Hexagonal Hf2CAs from first principles

This crystal was modelled from Hf2CSb (P63/mmc; itself a constructed crystal) by replacing Sb by As.

Method
Structure relaxed by r2SCAN in our DFT code. Relaxed separately: the hybrid HSE06 (our DFT code) and PBEsol (our DFT code).

Computing times, on virtual CPUs of a shared AMD EPYC server
Method | k-points | One run
r2SCAN (our DFT code) | 12×12×3 | 47 s on 1 CPU
PBEsol (our DFT code) | 12×12×3 | 30 s on 1 CPU
TPSS (VASP) | 12×12×3 | not given
HSE06 (our DFT code) | 10×10×3 | 34 s on 8 CPUs
One run is the wall time to compute the 8-atom cell from scratch, at fixed geometry with those k-points, plus any analysis of its bands, orbitals and charges, which differs between methods.

The formation energy's elemental references include diamond-cubic C. HSE06 tends to make a metal's bands too wide and its moments too large, so a GGA is often nearer to measurement. The density of states is a broadened average over interpolated bands, and can be 20% or more from the value at the Fermi level itself.

Properties
Property | r2SCAN | HSE06 | PBEsol
Formation energy (eV/atom) | −1.134 | −1.106 | −1.036
Volume per atom (Å³) | 15.84 | 15.81 | 15.45
Bulk modulus (GPa) | 181 | 183 | 181
Density of states at E_F (states/eV per atom) | 0.42 | 0.37 | 0.57
Shear modulus (GPa) | 120 | 121 | 98
Debye temperature from elasticity (K) | 421 | 424 | 382

It has no band gap in r2SCAN, and the states at the Fermi level are mainly Hf d. It has none in HSE06 either.

Stability
At 0 K, PBEsol finds no imaginary vibration at the zone centre.

Structure
The crystal is hexagonal (P63/mmc). Its primitive cell in JSON:
{"lattice_angstrom": [[3.448, 0.0, 0.0], [-1.724, 2.986, 0.0], [0.0, 0.0, 12.3049]], "species": ["C", "C", "As", "As", "Hf", "Hf", "Hf", "Hf"], "fractional": [[0.0, 0.0, 0.0], [0.0, 0.0, 0.5], [0.3333, 0.6667, 0.25], [0.6667, 0.3333, 0.75], [0.3333, 0.6667, 0.6003], [0.6667, 0.3333, 0.3997], [0.6667, 0.3333, 0.1003], [0.3333, 0.6667, 0.8997]]}